Relaxed structures: monolayer HfSe2 on Ru(10-11)

The learned potential PET-MAD placed the sheet on the contact. DFT then relaxed the sheet and the contact's outer planes.

The sheet on a slab of the contact (Hf9Ru80Se18), relaxed in r2SCAN+rVV10:
107
Lattice="11.2634 0 0 -5.6317 9.7544 0 0 0 27.7022" pbc="T T F"
Ru 7.597 1.135 7.064
Ru 1.261 2.354 7.064
Ru 6.189 3.573 7.064
Ru -0.147 4.793 7.064
Ru 4.781 6.012 7.064
Ru -1.555 7.231 7.064
Ru 3.373 8.45 7.064
Ru -2.963 9.67 7.064
Ru 10.25 1.04 7.35
Ru 3.914 2.26 7.35
Ru 8.842 3.479 7.35
Ru 2.506 4.698 7.35
Ru 7.434 5.918 7.35
Ru 1.098 7.137 7.35
Ru 6.026 8.356 7.35
Ru -0.31 9.576 7.35
Ru 0.987 0.57 8.956
Ru 5.915 1.789 8.956
Ru -0.421 3.008 8.956
Ru 4.507 4.228 8.956
Ru -1.829 5.447 8.956
Ru 3.099 6.666 8.956
Ru -3.237 7.886 8.956
Ru 1.691 9.105 8.956
Ru 3.639 0.475 9.293
Ru 8.567 1.695 9.293
Ru 2.232 2.914 9.293
Ru 7.159 4.133 9.293
Ru 0.824 5.353 9.293
Ru 5.751 6.572 9.293
Ru -0.584 7.791 9.293
Ru 4.343 9.011 9.293
Ru 5.64 0.005 10.99
Ru -0.696 1.224 10.99
Ru 4.232 2.443 10.99
Ru -2.104 3.663 10.99
Ru 2.824 4.882 10.99
Ru -3.512 6.101 10.99
Ru 1.416 7.321 10.99
Ru -4.92 8.54 10.99
Ru 1.957 1.13 11.339
Ru 6.885 2.349 11.339
Ru 0.549 3.568 11.339
Ru 5.477 4.788 11.339
Ru -0.859 6.007 11.339
Ru 4.069 7.226 11.339
Ru -2.267 8.446 11.339
Ru 2.661 9.665 11.339
Ru 3.958 0.659 13.016
Ru 8.885 1.878 13.016
Ru 2.55 3.098 13.016
Ru 7.477 4.317 13.016
Ru 1.142 5.536 13.016
Ru 6.069 6.756 13.016
Ru -0.266 7.975 13.016
Ru 4.661 9.194 13.016
Ru 6.61 0.565 13.381
Ru 0.275 1.784 13.381
Ru 5.202 3.003 13.381
Ru -1.133 4.223 13.381
Ru 3.794 5.442 13.381
Ru -2.541 6.661 13.381
Ru 2.386 7.881 13.381
Ru -3.949 9.1 13.381
Ru 0.924 3.793 14.927
Ru -1.885 8.658 14.927
Ru 8.666 0.135 14.953
Ru 2.321 1.34 14.987
Ru 7.275 2.573 15.024
Ru 5.866 5.014 15.024
Ru -0.519 6.203 14.994
Ru 4.45 7.437 14.953
Ru 0.046 0.026 15.338
Ru 4.95 1.232 15.25
Ru -1.388 2.497 15.336
Ru 3.542 3.671 15.25
Ru 2.173 6.12 15.271
Ru -4.163 7.304 15.335
Ru 0.755 8.576 15.271
Ru -2.721 4.932 15.472
Se -0.104 3.705 17.148
Se 6.346 3.664 17.091
Se -2.474 7.809 17.147
Se 8.709 0.526 17.331
Se 4.811 7.278 17.331
Se 1.458 0.841 17.425
Se 1.359 7.287 17.391
Se 4.982 0.756 17.661
Se 3.146 3.935 17.661
Hf 8.733 3.08 18.009
Hf 7.035 6.021 18.009
Hf -0.84 6.017 18.101
Hf 5.131 9.464 18.886
Hf 3.151 6.141 19.14
Hf 1.264 9.411 19.14
Hf 1.303 2.876 19.247
Hf -2.488 9.444 19.248
Hf 4.998 2.884 19.287
Se -2.529 5.041 19.8
Se -0.858 1.914 20.209
Se -4.403 8.052 20.208
Se 1.033 5.187 20.324
Se -0.622 8.054 20.324
Se 7.137 1.937 20.352
Se 5.247 5.211 20.352
Se 3.247 8.376 20.545
Se 3.136 1.809 20.812

The sheet on a slab of the contact (Hf9Ru96Se18), relaxed in r2SCAN+rVV10:
123
Lattice="11.2634 0 0 -5.6317 9.7544 0 0 0 29.7261" pbc="T T F"
Ru 9.279 0.48 7.063
Ru 2.944 1.7 7.063
Ru 7.871 2.919 7.063
Ru 1.536 4.138 7.063
Ru 6.464 5.357 7.063
Ru 0.128 6.577 7.063
Ru 5.056 7.796 7.063
Ru -1.28 9.015 7.063
Ru 0.669 0.386 7.351
Ru 5.596 1.605 7.351
Ru -0.739 2.825 7.351
Ru 4.189 4.044 7.351
Ru -2.147 5.263 7.351
Ru 2.781 6.483 7.351
Ru -3.555 7.702 7.351
Ru 1.373 8.921 7.351
Ru 7.597 1.135 8.96
Ru 1.261 2.354 8.96
Ru 6.189 3.573 8.96
Ru -0.147 4.793 8.96
Ru 4.781 6.012 8.96
Ru -1.555 7.231 8.96
Ru 3.373 8.45 8.96
Ru -2.963 9.67 8.96
Ru 10.25 1.04 9.292
Ru 3.914 2.26 9.292
Ru 8.842 3.479 9.292
Ru 2.506 4.698 9.292
Ru 7.434 5.918 9.292
Ru 1.098 7.137 9.292
Ru 6.026 8.356 9.292
Ru -0.31 9.576 9.292
Ru 0.987 0.57 10.998
Ru 5.915 1.789 10.998
Ru -0.421 3.008 10.998
Ru 4.507 4.228 10.998
Ru -1.829 5.447 10.998
Ru 3.099 6.666 10.998
Ru -3.237 7.886 10.998
Ru 1.691 9.105 10.998
Ru 3.639 0.475 11.345
Ru 8.567 1.695 11.345
Ru 2.232 2.914 11.345
Ru 7.159 4.133 11.345
Ru 0.824 5.353 11.345
Ru 5.751 6.572 11.345
Ru -0.584 7.791 11.345
Ru 4.343 9.011 11.345
Ru 5.64 0.005 12.999
Ru -0.696 1.224 12.999
Ru 4.232 2.443 12.999
Ru -2.104 3.663 12.999
Ru 2.824 4.882 12.999
Ru -3.512 6.101 12.999
Ru 1.416 7.321 12.999
Ru -4.92 8.54 12.999
Ru 1.957 1.13 13.347
Ru 6.885 2.349 13.347
Ru 0.549 3.568 13.347
Ru 5.477 4.788 13.347
Ru -0.859 6.007 13.347
Ru 4.069 7.226 13.347
Ru -2.267 8.446 13.347
Ru 2.661 9.665 13.347
Ru 3.958 0.659 15.04
Ru 8.885 1.878 15.04
Ru 2.55 3.098 15.04
Ru 7.477 4.317 15.04
Ru 1.142 5.536 15.04
Ru 6.069 6.756 15.04
Ru -0.266 7.975 15.04
Ru 4.661 9.194 15.04
Ru 6.61 0.565 15.389
Ru 0.275 1.784 15.389
Ru 5.202 3.003 15.389
Ru -1.133 4.223 15.389
Ru 3.794 5.442 15.389
Ru -2.541 6.661 15.389
Ru 2.386 7.881 15.389
Ru -3.949 9.1 15.389
Ru 2.333 1.355 16.944
Ru -0.476 6.22 16.944
Ru 8.684 0.133 17.041
Ru 7.272 2.577 17.041
Ru 0.895 3.768 17.004
Ru 5.858 5.001 16.966
Ru 4.444 7.45 16.966
Ru -1.903 8.655 17.003
Ru 4.955 1.234 17.268
Ru 3.587 3.68 17.293
Ru 2.164 6.143 17.293
Ru 0.731 8.551 17.268
Ru 0.023 0.062 17.351
Ru -2.751 4.866 17.351
Ru -4.174 7.344 17.351
Ru -1.318 2.49 17.473
Se 7.758 1.228 19.106
Se 1.305 1.275 19.168
Se -1.059 5.368 19.169
Se 6.246 4.863 19.342
Se 4.519 7.854 19.342
Se 2.784 4.859 19.399
Se -2.76 8.159 19.451
Se 4.56 1.499 19.673
Se 0.763 8.075 19.673
Hf 10.144 0.648 20.029
Hf 8.449 3.583 20.031
Hf 0.588 3.589 20.129
Hf 6.55 7.032 20.926
Hf 4.572 3.712 21.14
Hf 2.685 6.981 21.14
Hf 2.719 0.444 21.265
Hf 6.412 0.449 21.299
Hf -1.071 7.01 21.266
Se -1.109 2.61 21.817
Se -2.982 5.622 22.243
Se -5.07 9.237 22.242
Se 2.458 2.76 22.338
Se 0.804 5.624 22.337
Se 6.67 2.782 22.353
Se 2.929 9.261 22.353
Se 4.658 5.94 22.561
Se -1.079 9.132 22.829
